Relaxed structures from a DFT study of an adlayer of NH2 on Co/Si-terminated CoSi2(110)

They can include metastable forms and reference structures, such as a clean host or a free molecule. Learned potentials proposed many of the starting structures, and made any amorphous part.

A slab (Co30H12N6Si60), relaxed in rev-vdW-DF2 with the first 54 atoms held:
108
Lattice="11.3475 0 0 -3.7825 10.6985 0 0 0 25" pbc="T T F"
Co 0 0 6
Si 6.935 0.446 6
Si 9.456 1.337 6
Co 5.043 1.783 6
Si 0.63 2.229 6
Si 3.152 3.12 6
Co -1.261 3.566 6
Si 5.674 4.012 6
Si 8.195 4.904 6
Co 3.783 5.349 6
Si -0.63 5.795 6
Si 1.891 6.687 6
Co -2.522 7.132 6
Si 4.413 7.578 6
Si 6.935 8.47 6
Co 2.522 8.915 6
Si -1.891 9.361 6
Si 0.63 10.253 6
Si 1.261 0.446 7.891
Co 8.195 0.892 7.891
Si 3.783 1.337 7.891
Si 6.304 2.229 7.891
Co 1.891 2.675 7.891
Si 8.826 3.12 7.891
Si 0 4.012 7.891
Co 6.935 4.458 7.891
Si 2.522 4.904 7.891
Si 5.043 5.795 7.891
Co 0.63 6.241 7.891
Si 7.565 6.687 7.891
Si -1.261 7.578 7.891
Co 5.674 8.024 7.891
Si 1.261 8.47 7.891
Si 3.782 9.361 7.891
Co -0.63 9.807 7.891
Si 6.304 10.253 7.891
Co 0 0 9.783
Si 6.935 0.446 9.783
Si 9.456 1.337 9.783
Co 5.043 1.783 9.783
Si 0.63 2.229 9.783
Si 3.152 3.12 9.783
Co -1.261 3.566 9.783
Si 5.674 4.012 9.783
Si 8.195 4.904 9.783
Co 3.783 5.349 9.783
Si -0.63 5.795 9.783
Si 1.891 6.687 9.783
Co -2.522 7.132 9.783
Si 4.413 7.578 9.783
Si 6.935 8.47 9.783
Co 2.522 8.915 9.783
Si -1.891 9.361 9.783
Si 0.63 10.253 9.783
Co 8.179 0.884 11.621
Si 3.771 1.372 11.638
Co 1.881 2.677 11.592
Si 7.556 6.721 11.636
Si 1.236 0.454 11.679
Si 6.304 2.224 11.661
Si 8.865 3.089 11.683
Si -0.031 3.984 11.709
Co 6.975 4.459 11.718
Si 2.539 4.884 11.666
Si 5.042 5.746 11.657
Co 0.65 6.224 11.73
Si -1.251 7.532 11.655
Si 1.26 8.503 11.672
Si 3.757 9.355 11.705
Si 6.302 10.3 11.66
Co 5.672 8.028 11.763
Co -0.642 9.812 11.771
Si 8.276 4.902 13.449
Si 6.928 0.537 13.54
Si 9.409 1.218 13.517
Co 5.049 1.805 13.52
Si 0.677 2.323 13.493
Si 3.136 3.008 13.499
Si 5.584 4.023 13.452
Si -0.71 5.782 13.509
Si 1.925 6.712 13.473
Si 4.351 7.478 13.465
Si 6.991 8.564 13.481
Si -1.942 9.284 13.479
Si 0.731 10.334 13.464
Co 0.001 0.082 13.622
Co 3.745 5.261 13.604
Co 8.81 7.085 13.564
Co 2.537 8.896 13.639
Co 10.096 3.444 13.65
N 8.579 3.931 14.945
N 2.241 5.66 14.929
N 7.267 7.433 14.895
N 4.108 8.531 14.931
N -2.238 10.384 14.909
H 6.595 6.669 15.045
N 0.998 9.352 14.963
H 2.189 0.471 15.072
H 1.597 4.882 15.118
H 4.719 9.342 15.089
H 7.922 3.186 15.2
H 0.344 8.602 15.209
H 8.892 4.443 15.774
H 2.504 6.108 15.809
H 7.529 7.833 15.798
H 3.872 8.095 15.826
H 1.29 9.877 15.792
H -2.5 9.967 15.804

A slab (Co30H16N8Si60), relaxed in rev-vdW-DF2 with the first 54 atoms held:
114
Lattice="11.3475 0 0 -3.7825 10.6985 0 0 0 25" pbc="T T F"
Co 0 0 6
Si 6.935 0.446 6
Si 9.456 1.337 6
Co 5.043 1.783 6
Si 0.63 2.229 6
Si 3.152 3.12 6
Co -1.261 3.566 6
Si 5.674 4.012 6
Si 8.195 4.904 6
Co 3.783 5.349 6
Si -0.63 5.795 6
Si 1.891 6.687 6
Co -2.522 7.132 6
Si 4.413 7.578 6
Si 6.935 8.47 6
Co 2.522 8.915 6
Si -1.891 9.361 6
Si 0.63 10.253 6
Si 1.261 0.446 7.891
Co 8.195 0.892 7.891
Si 3.783 1.337 7.891
Si 6.304 2.229 7.891
Co 1.891 2.675 7.891
Si 8.826 3.12 7.891
Si 0 4.012 7.891
Co 6.935 4.458 7.891
Si 2.522 4.904 7.891
Si 5.043 5.795 7.891
Co 0.63 6.241 7.891
Si 7.565 6.687 7.891
Si -1.261 7.578 7.891
Co 5.674 8.024 7.891
Si 1.261 8.47 7.891
Si 3.782 9.361 7.891
Co -0.63 9.807 7.891
Si 6.304 10.253 7.891
Co 0 0 9.783
Si 6.935 0.446 9.783
Si 9.456 1.337 9.783
Co 5.043 1.783 9.783
Si 0.63 2.229 9.783
Si 3.152 3.12 9.783
Co -1.261 3.566 9.783
Si 5.674 4.012 9.783
Si 8.195 4.904 9.783
Co 3.783 5.349 9.783
Si -0.63 5.795 9.783
Si 1.891 6.687 9.783
Co -2.522 7.132 9.783
Si 4.413 7.578 9.783
Si 6.935 8.47 9.783
Co 2.522 8.915 9.783
Si -1.891 9.361 9.783
Si 0.63 10.253 9.783
Si 1.279 0.417 11.632
Si 8.821 3.172 11.646
Si 0.015 3.992 11.614
Si 2.51 4.943 11.633
Si 5.045 5.768 11.637
Co -0.625 9.801 11.631
Si 6.306 10.296 11.642
Si 3.798 1.329 11.676
Si 6.292 2.19 11.662
Co 1.898 2.677 11.716
Co 6.918 4.459 11.724
Co 0.602 6.253 11.7
Si 7.605 6.696 11.715
Si -1.299 7.598 11.696
Si 1.273 8.481 11.679
Si 3.774 9.33 11.653
Co 8.189 0.891 11.763
Co 5.686 8.026 11.766
Si 6.805 0.387 13.436
Si 9.54 1.455 13.427
Si 0.589 2.2 13.437
Si 3.19 3.172 13.436
Si 5.587 3.945 13.423
Si -0.702 5.807 13.425
Si 4.297 7.526 13.411
Si 7.068 8.548 13.402
Co 0.035 0.023 13.55
Co -1.228 3.638 13.539
Si 8.283 4.879 13.495
Si 1.951 6.638 13.469
Si -1.87 9.489 13.523
Si 0.634 10.149 13.517
Co 4.997 1.762 13.614
Co 3.771 5.353 13.551
Co 2.491 8.918 13.588
Co -2.5 7.192 13.684
N 9.874 0.438 14.912
N 6.561 1.355 14.947
N 3.421 2.104 14.895
N 0.32 3.315 14.864
N 5.262 4.92 14.932
H 2.791 1.302 15.033
H 0.988 4.086 15.001
N -0.956 6.729 14.956
N 7.362 7.817 15.036
N 3.93 8.328 15.002
H 7.204 2.12 15.179
H 5.985 5.593 15.193
H -0.311 7.49 15.194
H 5.398 10.432 15.161
H 6.732 7.161 15.5
H 4.572 8.958 15.485
H 3.52 7.68 15.682
H 7.751 8.474 15.719
H 6.269 0.839 15.78
H 10.149 0.935 15.761
H 3.644 2.528 15.799
H 0.084 2.909 15.771
H 4.983 4.406 15.769
H -1.236 6.196 15.782

A slab (Co30H16N8Si60), relaxed in rev-vdW-DF2 with the first 54 atoms held:
114
Lattice="11.3475 0 0 -3.7825 10.6985 0 0 0 25" pbc="T T F"
Co 0 0 6
Si 6.935 0.446 6
Si 9.456 1.337 6
Co 5.043 1.783 6
Si 0.63 2.229 6
Si 3.152 3.12 6
Co -1.261 3.566 6
Si 5.674 4.012 6
Si 8.195 4.904 6
Co 3.783 5.349 6
Si -0.63 5.795 6
Si 1.891 6.687 6
Co -2.522 7.132 6
Si 4.413 7.578 6
Si 6.935 8.47 6
Co 2.522 8.915 6
Si -1.891 9.361 6
Si 0.63 10.253 6
Si 1.261 0.446 7.891
Co 8.195 0.892 7.891
Si 3.783 1.337 7.891
Si 6.304 2.229 7.891
Co 1.891 2.675 7.891
Si 8.826 3.12 7.891
Si 0 4.012 7.891
Co 6.935 4.458 7.891
Si 2.522 4.904 7.891
Si 5.043 5.795 7.891
Co 0.63 6.241 7.891
Si 7.565 6.687 7.891
Si -1.261 7.578 7.891
Co 5.674 8.024 7.891
Si 1.261 8.47 7.891
Si 3.782 9.361 7.891
Co -0.63 9.807 7.891
Si 6.304 10.253 7.891
Co 0 0 9.783
Si 6.935 0.446 9.783
Si 9.456 1.337 9.783
Co 5.043 1.783 9.783
Si 0.63 2.229 9.783
Si 3.152 3.12 9.783
Co -1.261 3.566 9.783
Si 5.674 4.012 9.783
Si 8.195 4.904 9.783
Co 3.783 5.349 9.783
Si -0.63 5.795 9.783
Si 1.891 6.687 9.783
Co -2.522 7.132 9.783
Si 4.413 7.578 9.783
Si 6.935 8.47 9.783
Co 2.522 8.915 9.783
Si -1.891 9.361 9.783
Si 0.63 10.253 9.783
Si 1.265 0.392 11.648
Si 8.823 3.175 11.648
Si 0.017 3.988 11.628
Si 2.505 4.928 11.628
Si 5.047 5.741 11.648
Si 1.257 8.524 11.647
Si 3.799 9.337 11.629
Si 6.288 10.278 11.629
Co 8.189 0.908 11.74
Si 3.821 1.325 11.7
Si 6.267 2.242 11.7
Co 1.898 2.658 11.739
Co 6.935 4.458 11.657
Co 0.624 6.258 11.739
Si 7.603 6.674 11.7
Si -1.299 7.591 11.7
Co 5.68 8.008 11.739
Co -0.63 9.807 11.658
Si 6.826 0.426 13.412
Si 9.525 1.437 13.415
Si 0.563 2.131 13.413
Si 3.261 3.14 13.411
Si -0.739 5.776 13.412
Si 1.959 6.786 13.414
Si 4.345 7.479 13.414
Si 7.043 8.49 13.412
Si 5.653 4.101 13.534
Si 8.217 4.816 13.533
Si -1.911 9.45 13.534
Si 0.65 10.165 13.534
Co -1.228 3.61 13.552
Co 3.75 5.307 13.552
Co 2.552 8.958 13.553
Co 7.534 10.657 13.553
Co 5.043 1.783 13.653
Co -2.521 7.133 13.654
N 9.833 0.465 14.936
N 0.261 3.108 14.933
N 2.263 5.811 14.934
N 4.039 8.454 14.935
N 6.598 1.349 14.95
N 3.488 2.219 14.95
N -0.966 6.698 14.951
N 7.272 7.569 14.951
H 2.887 1.423 15.189
H 7.199 2.145 15.188
H 1.039 3.693 15.241
H 1.486 5.228 15.248
H 6.671 6.772 15.19
H -0.366 7.494 15.19
H 4.813 9.044 15.244
H 5.278 10.575 15.252
H 6.302 0.829 15.78
H 10.162 0.977 15.756
H -0.065 2.6 15.756
H 3.784 2.738 15.781
H -1.262 6.178 15.781
H 2.592 6.323 15.755
H 3.713 7.945 15.757
H 7.568 8.089 15.78

A slab (Co30H16N8Si60), relaxed in rev-vdW-DF2 with the first 54 atoms held:
114
Lattice="11.3475 0 0 -3.7825 10.6985 0 0 0 25" pbc="T T F"
Co 0 0 6
Si 6.935 0.446 6
Si 9.456 1.337 6
Co 5.043 1.783 6
Si 0.63 2.229 6
Si 3.152 3.12 6
Co -1.261 3.566 6
Si 5.674 4.012 6
Si 8.195 4.904 6
Co 3.783 5.349 6
Si -0.63 5.795 6
Si 1.891 6.687 6
Co -2.522 7.132 6
Si 4.413 7.578 6
Si 6.935 8.47 6
Co 2.522 8.915 6
Si -1.891 9.361 6
Si 0.63 10.253 6
Si 1.261 0.446 7.891
Co 8.195 0.892 7.891
Si 3.783 1.337 7.891
Si 6.304 2.229 7.891
Co 1.891 2.675 7.891
Si 8.826 3.12 7.891
Si 0 4.012 7.891
Co 6.935 4.458 7.891
Si 2.522 4.904 7.891
Si 5.043 5.795 7.891
Co 0.63 6.241 7.891
Si 7.565 6.687 7.891
Si -1.261 7.578 7.891
Co 5.674 8.024 7.891
Si 1.261 8.47 7.891
Si 3.782 9.361 7.891
Co -0.63 9.807 7.891
Si 6.304 10.253 7.891
Co 0 0 9.783
Si 6.935 0.446 9.783
Si 9.456 1.337 9.783
Co 5.043 1.783 9.783
Si 0.63 2.229 9.783
Si 3.152 3.12 9.783
Co -1.261 3.566 9.783
Si 5.674 4.012 9.783
Si 8.195 4.904 9.783
Co 3.783 5.349 9.783
Si -0.63 5.795 9.783
Si 1.891 6.687 9.783
Co -2.522 7.132 9.783
Si 4.413 7.578 9.783
Si 6.935 8.47 9.783
Co 2.522 8.915 9.783
Si -1.891 9.361 9.783
Si 0.63 10.253 9.783
Si 8.803 3.155 11.622
Si 0.027 3.994 11.602
Si 2.513 4.943 11.647
Si 1.253 8.511 11.644
Si 3.783 9.324 11.642
Co -0.634 9.805 11.63
Si 1.264 0.448 11.662
Si 3.803 1.314 11.672
Si 6.292 2.181 11.662
Co 1.921 2.682 11.68
Co 6.905 4.452 11.725
Si 5.034 5.758 11.661
Co 0.623 6.26 11.73
Si 7.6 6.69 11.715
Si -1.295 7.584 11.702
Si 6.317 10.293 11.658
Co 8.189 0.874 11.761
Co 5.683 8.012 11.768
Si 6.802 0.387 13.421
Si 9.546 1.442 13.431
Si 3.193 3.119 13.418
Si 5.575 3.932 13.417
Si -0.7 5.753 13.441
Si 1.921 6.731 13.45
Si 4.302 7.51 13.411
Si 7.064 8.555 13.415
Si 0.557 2.29 13.453
Co -1.243 3.598 13.458
Si 8.293 4.873 13.488
Si -1.873 9.473 13.51
Si 0.628 10.128 13.536
Co 0.056 0.025 13.566
Co 4.991 1.74 13.621
Co 3.755 5.314 13.624
Co 2.504 8.914 13.571
Co -2.51 7.176 13.673
N 6.558 1.332 14.945
N 3.421 2.103 14.906
N 2.159 5.644 14.897
N -0.96 6.732 14.939
N 4.004 8.46 14.941
N 9.971 0.575 14.98
H 1.489 4.875 15.028
N 5.306 4.861 14.962
N 7.351 7.796 15.036
H 2.763 1.327 15.057
H 7.208 2.087 15.189
H 6.056 5.507 15.22
H -0.341 7.52 15.163
H 4.69 9.157 15.23
H 5.544 10.627 15.439
H 6.712 7.134 15.479
H 10.348 1.218 15.682
H 7.733 8.439 15.735
H 6.263 0.806 15.772
H 3.638 2.55 15.799
H 5.053 4.315 15.79
H 2.361 6.073 15.804
H -1.23 6.214 15.779
H 3.695 7.949 15.769

A slab (Co30H16N8Si60), relaxed in rev-vdW-DF2 with the first 54 atoms held:
114
Lattice="11.3475 0 0 -3.7825 10.6985 0 0 0 25" pbc="T T F"
Co 0 0 6
Si 6.935 0.446 6
Si 9.456 1.337 6
Co 5.043 1.783 6
Si 0.63 2.229 6
Si 3.152 3.12 6
Co -1.261 3.566 6
Si 5.674 4.012 6
Si 8.195 4.904 6
Co 3.783 5.349 6
Si -0.63 5.795 6
Si 1.891 6.687 6
Co -2.522 7.132 6
Si 4.413 7.578 6
Si 6.935 8.47 6
Co 2.522 8.915 6
Si -1.891 9.361 6
Si 0.63 10.253 6
Si 1.261 0.446 7.891
Co 8.195 0.892 7.891
Si 3.783 1.337 7.891
Si 6.304 2.229 7.891
Co 1.891 2.675 7.891
Si 8.826 3.12 7.891
Si 0 4.012 7.891
Co 6.935 4.458 7.891
Si 2.522 4.904 7.891
Si 5.043 5.795 7.891
Co 0.63 6.241 7.891
Si 7.565 6.687 7.891
Si -1.261 7.578 7.891
Co 5.674 8.024 7.891
Si 1.261 8.47 7.891
Si 3.782 9.361 7.891
Co -0.63 9.807 7.891
Si 6.304 10.253 7.891
Co 0 0 9.783
Si 6.935 0.446 9.783
Si 9.456 1.337 9.783
Co 5.043 1.783 9.783
Si 0.63 2.229 9.783
Si 3.152 3.12 9.783
Co -1.261 3.566 9.783
Si 5.674 4.012 9.783
Si 8.195 4.904 9.783
Co 3.783 5.349 9.783
Si -0.63 5.795 9.783
Si 1.891 6.687 9.783
Co -2.522 7.132 9.783
Si 4.413 7.578 9.783
Si 6.935 8.47 9.783
Co 2.522 8.915 9.783
Si -1.891 9.361 9.783
Si 0.63 10.253 9.783
Si 3.794 1.307 11.644
Si 8.818 3.15 11.631
Si 0.014 3.982 11.631
Si 2.516 4.937 11.65
Si 1.264 8.509 11.649
Co -0.638 9.793 11.611
Si 1.264 0.445 11.668
Co 8.216 0.885 11.722
Si 6.291 2.163 11.655
Co 1.922 2.679 11.69
Si 5.036 5.745 11.67
Co 0.628 6.254 11.739
Si 7.57 6.717 11.672
Si -1.288 7.575 11.691
Si 3.752 9.36 11.679
Si 6.325 10.279 11.653
Co 6.92 4.447 11.761
Co 5.668 8.021 11.78
Si 9.566 1.377 13.418
Si 3.179 3.107 13.443
Si 5.572 3.871 13.431
Si 8.28 4.948 13.44
Si -0.685 5.738 13.443
Si 4.303 7.509 13.419
Si 7.074 8.549 13.423
Si 6.834 0.479 13.471
Si 0.572 2.289 13.47
Co -1.255 3.553 13.537
Si 1.929 6.736 13.457
Si -1.873 9.462 13.505
Si 0.609 10.114 13.515
Co 0.062 0.012 13.567
Co 4.978 1.667 13.584
Co 3.756 5.3 13.629
Co 2.507 8.933 13.613
Co -2.502 7.147 13.651
N 3.464 2.051 14.906
N 8.535 3.86 14.885
N 2.158 5.648 14.907
N -0.918 6.789 14.911
N 9.986 0.565 14.992
H 7.887 3.075 15.034
H 1.489 4.876 15.035
N 5.317 4.851 14.955
N 7.366 7.758 15.032
N 4.007 8.441 14.961
H 2.798 1.285 15.072
H -0.297 7.595 15.063
H 6.055 5.514 15.197
H 4.662 9.168 15.249
H 6.674 7.149 15.472
H 5.554 10.636 15.469
H 10.377 1.222 15.675
H 7.75 8.404 15.728
H 3.709 2.486 15.798
H 5.063 4.33 15.798
H 8.795 4.269 15.784
H 2.357 6.077 15.814
H -1.145 6.346 15.804
H 3.696 7.932 15.79

A slab (Co30H20N10Si60), relaxed in rev-vdW-DF2 with the first 54 atoms held:
120
Lattice="11.3475 0 0 -3.7825 10.6985 0 0 0 25" pbc="T T F"
Co 0 0 6
Si 6.935 0.446 6
Si 9.456 1.337 6
Co 5.043 1.783 6
Si 0.63 2.229 6
Si 3.152 3.12 6
Co -1.261 3.566 6
Si 5.674 4.012 6
Si 8.195 4.904 6
Co 3.783 5.349 6
Si -0.63 5.795 6
Si 1.891 6.687 6
Co -2.522 7.132 6
Si 4.413 7.578 6
Si 6.935 8.47 6
Co 2.522 8.915 6
Si -1.891 9.361 6
Si 0.63 10.253 6
Si 1.261 0.446 7.891
Co 8.195 0.892 7.891
Si 3.783 1.337 7.891
Si 6.304 2.229 7.891
Co 1.891 2.675 7.891
Si 8.826 3.12 7.891
Si 0 4.012 7.891
Co 6.935 4.458 7.891
Si 2.522 4.904 7.891
Si 5.043 5.795 7.891
Co 0.63 6.241 7.891
Si 7.565 6.687 7.891
Si -1.261 7.578 7.891
Co 5.674 8.024 7.891
Si 1.261 8.47 7.891
Si 3.782 9.361 7.891
Co -0.63 9.807 7.891
Si 6.304 10.253 7.891
Co 0 0 9.783
Si 6.935 0.446 9.783
Si 9.456 1.337 9.783
Co 5.043 1.783 9.783
Si 0.63 2.229 9.783
Si 3.152 3.12 9.783
Co -1.261 3.566 9.783
Si 5.674 4.012 9.783
Si 8.195 4.904 9.783
Co 3.783 5.349 9.783
Si -0.63 5.795 9.783
Si 1.891 6.687 9.783
Co -2.522 7.132 9.783
Si 4.413 7.578 9.783
Si 6.935 8.47 9.783
Co 2.522 8.915 9.783
Si -1.891 9.361 9.783
Si 0.63 10.253 9.783
Si 1.267 0.405 11.636
Si 3.77 1.38 11.628
Si 6.312 2.202 11.631
Si 5.049 5.763 11.635
Si 7.557 6.725 11.63
Si -1.246 7.548 11.633
Co 1.859 2.669 11.688
Si 8.85 3.165 11.667
Si -0.017 4.037 11.68
Si 2.526 4.899 11.665
Co 0.637 6.24 11.677
Si 1.271 8.464 11.684
Si 3.76 9.325 11.669
Co -0.621 9.805 11.72
Si 6.304 10.288 11.652
Co 8.201 0.896 11.756
Co 6.962 4.457 11.755
Co 5.649 8.037 11.76
Si 6.835 0.389 13.417
Si 9.55 1.411 13.419
Si 0.551 2.196 13.374
Si 5.565 3.963 13.4
Si 8.332 4.976 13.411
Si 4.29 7.507 13.435
Si 7.043 8.522 13.405
Si -1.931 9.31 13.438
Si 0.69 10.332 13.403
Co 5.038 1.797 13.53
Si 3.222 3.1 13.455
Co 3.774 5.348 13.52
Si -0.663 5.879 13.514
Si 1.949 6.629 13.482
Co -2.509 7.14 13.516
Co 0.01 0.015 13.596
Co 2.489 8.902 13.643
Co -1.218 3.601 13.654
N 6.533 1.37 14.932
N 0.368 3.11 14.935
N 0.682 6.227 14.888
N 7.347 7.579 14.944
N 0.9 9.324 14.91
N -2.168 10.434 14.87
H 2.277 0.517 14.982
N 9.806 0.454 14.953
N 8.636 4.194 15.027
N 5.201 4.763 14.997
N 3.981 8.32 15.035
H 1.197 3.688 15.132
H 0.116 8.679 15.07
H 7.223 2.074 15.195
H 6.664 6.878 15.23
H 5.299 10.479 15.203
H 7.948 3.586 15.476
H 0.973 5.424 15.456
H 5.848 5.388 15.48
H 0.434 6.983 15.536
H 4.681 8.924 15.472
H 4.784 4.117 15.674
H 8.993 4.863 15.717
H 3.625 7.663 15.737
H 6.247 0.867 15.774
H 10.07 0.974 15.793
H 0.143 2.573 15.776
H 7.647 8.098 15.771
H 1.098 9.822 15.781
H -2.368 10.023 15.786

A slab (Co30H20N10Si60), relaxed in rev-vdW-DF2 with the first 54 atoms held:
120
Lattice="11.3475 0 0 -3.7825 10.6985 0 0 0 25" pbc="T T F"
Co 0 0 6
Si 6.935 0.446 6
Si 9.456 1.337 6
Co 5.043 1.783 6
Si 0.63 2.229 6
Si 3.152 3.12 6
Co -1.261 3.566 6
Si 5.674 4.012 6
Si 8.195 4.904 6
Co 3.783 5.349 6
Si -0.63 5.795 6
Si 1.891 6.687 6
Co -2.522 7.132 6
Si 4.413 7.578 6
Si 6.935 8.47 6
Co 2.522 8.915 6
Si -1.891 9.361 6
Si 0.63 10.253 6
Si 1.261 0.446 7.891
Co 8.195 0.892 7.891
Si 3.783 1.337 7.891
Si 6.304 2.229 7.891
Co 1.891 2.675 7.891
Si 8.826 3.12 7.891
Si 0 4.012 7.891
Co 6.935 4.458 7.891
Si 2.522 4.904 7.891
Si 5.043 5.795 7.891
Co 0.63 6.241 7.891
Si 7.565 6.687 7.891
Si -1.261 7.578 7.891
Co 5.674 8.024 7.891
Si 1.261 8.47 7.891
Si 3.782 9.361 7.891
Co -0.63 9.807 7.891
Si 6.304 10.253 7.891
Co 0 0 9.783
Si 6.935 0.446 9.783
Si 9.456 1.337 9.783
Co 5.043 1.783 9.783
Si 0.63 2.229 9.783
Si 3.152 3.12 9.783
Co -1.261 3.566 9.783
Si 5.674 4.012 9.783
Si 8.195 4.904 9.783
Co 3.783 5.349 9.783
Si -0.63 5.795 9.783
Si 1.891 6.687 9.783
Co -2.522 7.132 9.783
Si 4.413 7.578 9.783
Si 6.935 8.47 9.783
Co 2.522 8.915 9.783
Si -1.891 9.361 9.783
Si 0.63 10.253 9.783
Si 3.773 1.38 11.628
Si 6.319 2.205 11.624
Co 1.891 2.675 11.636
Si 8.811 3.143 11.623
Si 0.009 3.969 11.629
Si -1.254 7.553 11.643
Si 1.253 8.493 11.643
Si 1.24 0.466 11.669
Si 2.542 4.883 11.669
Si 5.021 5.758 11.66
Co 0.633 6.235 11.726
Si 7.574 6.741 11.659
Si 3.772 9.306 11.66
Co -0.633 9.812 11.724
Si 6.327 10.29 11.66
Co 8.199 0.867 11.755
Co 6.93 4.482 11.754
Co 5.674 8.024 11.784
Si 6.828 0.364 13.39
Si 9.599 1.393 13.388
Si 5.531 3.955 13.386
Si 8.302 4.985 13.388
Si -0.694 5.72 13.4
Si 1.953 6.675 13.412
Si 4.303 7.493 13.429
Si 7.045 8.554 13.429
Si -1.953 9.371 13.41
Si 0.693 10.326 13.398
Co 5.055 1.791 13.527
Si 0.627 2.363 13.519
Si 3.156 2.986 13.519
Co 10.074 3.557 13.527
Co 0.049 0.052 13.639
Co 3.734 5.297 13.638
Co -2.476 7.18 13.636
Co 2.475 8.866 13.635
N 6.572 1.294 14.941
N 8.552 4.046 14.934
N 2.138 5.641 14.9
N -2.135 10.405 14.899
H 2.269 0.516 15.033
N 9.912 0.624 15.01
N 5.221 4.724 15.008
H 1.517 4.831 15.035
N -0.936 6.654 14.956
N 7.314 7.613 14.974
N 4.032 8.434 14.974
N 0.93 9.385 14.95
H 7.345 1.886 15.249
H 7.778 3.448 15.229
H 6.615 6.919 15.245
H 0.128 8.82 15.234
H 4.729 9.13 15.245
H -0.133 7.212 15.253
H 5.885 5.353 15.46
H 5.467 10.691 15.463
H 10.281 1.292 15.696
H 4.853 4.057 15.695
H 6.231 0.785 15.758
H 8.883 4.547 15.761
H -1.225 6.097 15.764
H 2.374 6.058 15.804
H 3.763 7.9 15.804
H 7.581 8.148 15.805
H 1.208 9.936 15.766
H -2.37 9.988 15.803

A slab (Co30H20N10Si60), relaxed in rev-vdW-DF2 with the first 54 atoms held:
120
Lattice="11.3475 0 0 -3.7825 10.6985 0 0 0 25" pbc="T T F"
Co 0 0 6
Si 6.935 0.446 6
Si 9.456 1.337 6
Co 5.043 1.783 6
Si 0.63 2.229 6
Si 3.152 3.12 6
Co -1.261 3.566 6
Si 5.674 4.012 6
Si 8.195 4.904 6
Co 3.783 5.349 6
Si -0.63 5.795 6
Si 1.891 6.687 6
Co -2.522 7.132 6
Si 4.413 7.578 6
Si 6.935 8.47 6
Co 2.522 8.915 6
Si -1.891 9.361 6
Si 0.63 10.253 6
Si 1.261 0.446 7.891
Co 8.195 0.892 7.891
Si 3.783 1.337 7.891
Si 6.304 2.229 7.891
Co 1.891 2.675 7.891
Si 8.826 3.12 7.891
Si 0 4.012 7.891
Co 6.935 4.458 7.891
Si 2.522 4.904 7.891
Si 5.043 5.795 7.891
Co 0.63 6.241 7.891
Si 7.565 6.687 7.891
Si -1.261 7.578 7.891
Co 5.674 8.024 7.891
Si 1.261 8.47 7.891
Si 3.782 9.361 7.891
Co -0.63 9.807 7.891
Si 6.304 10.253 7.891
Co 0 0 9.783
Si 6.935 0.446 9.783
Si 9.456 1.337 9.783
Co 5.043 1.783 9.783
Si 0.63 2.229 9.783
Si 3.152 3.12 9.783
Co -1.261 3.566 9.783
Si 5.674 4.012 9.783
Si 8.195 4.904 9.783
Co 3.783 5.349 9.783
Si -0.63 5.795 9.783
Si 1.891 6.687 9.783
Co -2.522 7.132 9.783
Si 4.413 7.578 9.783
Si 6.935 8.47 9.783
Co 2.522 8.915 9.783
Si -1.891 9.361 9.783
Si 0.63 10.253 9.783
Si 1.256 0.409 11.636
Si 3.778 1.38 11.628
Si 6.305 2.208 11.634
Si 7.566 6.723 11.63
Si -1.236 7.545 11.618
Si 1.206 8.478 11.553
Si 6.298 10.271 11.646
Co 8.2 0.897 11.735
Co 1.862 2.672 11.718
Si 8.834 3.148 11.664
Si -0.032 4.008 11.687
Si 2.558 4.893 11.685
Si 4.998 5.782 11.709
Co 0.67 6.216 11.697
Si 3.775 9.312 11.655
Co -0.628 9.825 11.723
Co 6.934 4.474 11.77
Co 5.658 8.009 11.795
Si 6.804 0.35 13.365
Si 9.519 1.353 13.442
Si 0.537 2.169 13.394
Si 5.563 3.988 13.424
Si 8.344 4.96 13.39
Si 1.991 6.722 13.403
Si 7.063 8.48 13.411
Co 2.359 8.9 13.432
Si -1.933 9.32 13.427
Si 3.219 3.044 13.469
Si -0.667 5.841 13.462
Co -2.443 7.131 13.525
Si 0.617 10.37 13.473
Co 5.036 1.814 13.571
Si 4.295 7.665 13.579
Co 7.566 10.675 13.591
Co -1.242 3.551 13.674
Co 3.73 5.315 13.675
N 9.758 0.304 14.9
N 6.562 1.326 14.894
N 7.463 7.502 14.918
N 0.914 9.199 14.868
N -2.199 10.391 14.893
H 2.238 0.471 15.042
N 0.306 3.022 14.982
N 8.617 4.201 15.018
N 5.201 4.765 15.032
N 2.232 5.893 14.999
H 0.242 8.431 15.005
H 7.316 1.971 15.141
H 5.387 10.164 15.072
H 6.929 6.682 15.2
H 1.066 3.637 15.285
N 4.619 8.315 15.26
H 1.472 5.313 15.361
H 7.908 3.619 15.468
H 5.753 5.482 15.505
H 6.281 0.822 15.736
H 4.829 4.104 15.722
H 9.027 4.842 15.704
H 10.005 0.746 15.789
H 0.021 2.449 15.779
H 2.599 6.474 15.757
H 7.769 8.002 15.754
H 3.753 8.429 15.794
H 1.165 9.593 15.778
H -2.405 9.946 15.792
H 5.332 7.886 15.857
